Trigonal Sn2Sc2Se5 from first principles

This crystal was modelled from Sn2Sb2Te5 (P-3m1; itself a constructed crystal) by replacing Sb by Sc, then replacing Te by Se.

The geometry is from r2SCAN+rVV10 (our DFT code, 500 eV cutoff) under symmetry constraints. Single-point runs followed with the hybrid HSE06 (VASP) and SOGGA (VASP). Values from rVV10 (our DFT code) follow a separate relaxation.

Computing times, on virtual CPUs of a shared AMD EPYC server
Method | k-points | One run
r2SCAN+rVV10 (our DFT code) | 10×10×2 | 43 s on 1 CPU
r2SCAN+rVV10 (VASP) | 10×10×2 | not given
rVV10 (our DFT code) | 10×10×2 | 29 s on 1 CPU
SOGGA (VASP) | 10×10×2 | not given
r2SCAN (our DFT code) | 10×10×2 | 32 s on 1 CPU
HSE06 (VASP) | 6×6×1 | not given
One run is the wall time to compute the 9-atom cell from scratch, at fixed geometry with those k-points, plus any analysis of its bands, orbitals and charges, which differs between methods.

SOGGA is a GGA for solids, which keeps the gradient expansion to second order. SOGGA typically makes a semiconductor's gap 1.2 eV too narrow. The density of states is a broadened average over interpolated bands, and can be 20% or more from the value at the Fermi level itself.

{"space_group": "P-3m1 (No. 164)", "abc_angstrom": [4.011, 4.011, 16.506], "angles": [90, 90, 120], "sites": [["Sn", "2d", 0.3333, 0.6667, 0.1107], ["Sc", "2c", 0, 0, 0.3288], ["Se", "1a", 0, 0, 0], ["Se", "2d", 0.3333, 0.6667, 0.4039], ["Se", "2d", 0.6667, 0.3333, 0.2236]]}

At 0 K, r2SCAN+rVV10 finds no imaginary vibration at the zone centre.

Band gap (eV): r2SCAN+rVV10 gives 0.12, HSE06 gives 0.33, rVV10 gives 0.09, SOGGA gives 0.00
Formation energy (eV/atom): r2SCAN+rVV10 gives −1.215, rVV10 gives −1.074
Volume per atom (Å³): r2SCAN+rVV10 gives 25.55, rVV10 gives 26.56
Bulk modulus (GPa): rVV10 gives 40
Density of states at E_F (states/eV per atom): SOGGA gives 0.08
Shear modulus (GPa): rVV10 gives 18
Highest phonon at Γ (cm⁻¹): r2SCAN+rVV10 gives 268, rVV10 gives 248